Relaxed structures: Fm-3m RbI(100) on P42/nmc HfO2(001)

1 cell of RbI(100) on 2 of HfO2(001), with [01-1] along [110]; the film is strained by −2.5% and −2.5% in the plane and +0.4% along its normal. The learned potential PET-MAD placed the film on the substrate, for up to three pairs of terminations. DFT then relaxed up to 6 Å on each side of the interface, with the rest of the substrate held and the rest of the film rigid, and the same atoms of each slab alone.

The interface (14 Hf, 5 I, 28 O and 5 Rb atoms), relaxed in r2SCAN+rVV10:
52
Lattice="3.5642 3.5642 0 -3.5642 3.5642 0 0 0 48" pbc="T T F"
O -1.809 3.572 6.547
O 1.755 3.572 6.547
Hf 1.76 1.789 7.491
Hf 1.76 5.354 7.491
O -0.022 1.791 8.425
O -0.022 5.355 8.425
O -1.803 3.571 9.156
O 1.761 3.571 9.156
Hf -0.024 3.565 10.129
Hf 3.541 3.565 10.129
O -0.004 1.783 11.128
O -0.004 5.347 11.128
O -1.78 3.564 11.726
O 1.784 3.564 11.726
Hf -1.782 1.782 12.739
Hf 1.782 1.782 12.739
O 0 1.782 13.777
O 0 5.346 13.777
O -1.782 3.564 14.277
O 1.782 3.564 14.277
Hf 0 0 15.315
Hf 0 3.564 15.315
O 0 1.782 16.354
O 0 5.346 16.354
O -1.782 3.564 16.853
O 1.782 3.564 16.853
Hf -1.782 1.782 17.891
Hf 1.782 1.782 17.891
O -0.019 1.992 18.836
O 0.021 5.283 18.93
O 1.876 3.511 19.543
O -1.849 3.667 19.521
Hf -0.015 3.512 20.421
Hf 0.022 6.967 20.609
O -0.021 1.728 21.371
O 0.556 5.199 21.433
O -1.501 3.676 22.319
O 2.232 3.272 22.41
Hf -1.462 1.701 22.985
Hf -1.436 5.229 23.555
O 0.181 1.754 24.122
O 0.501 5.239 24.172
Rb -1.467 1.491 26.674
I -1.471 5.037 26.797
I -1.469 1.493 30.399
Rb -1.469 5.058 30.423
Rb -1.463 1.485 34.073
I -1.463 5.05 34.073
I -1.466 1.487 37.742
Rb -1.453 5.058 37.749
Rb -1.462 1.487 41.401
I -1.463 5.051 41.42

The strained slab of Fm-3m RbI(100) alone (5 I and 5 Rb atoms), relaxed in r2SCAN+rVV10:
10
Lattice="3.5642 3.5642 0 -3.5642 3.5642 0 0 0 28" pbc="T T F"
I -1.479 5.052 6.646
Rb -1.477 1.484 6.694
I -1.463 1.488 10.344
Rb -1.462 5.05 10.327
Rb -1.458 1.48 14.006
I -1.458 5.044 14.006
I -1.462 1.481 17.675
Rb -1.448 5.052 17.682
Rb -1.457 1.481 21.334
I -1.458 5.045 21.354
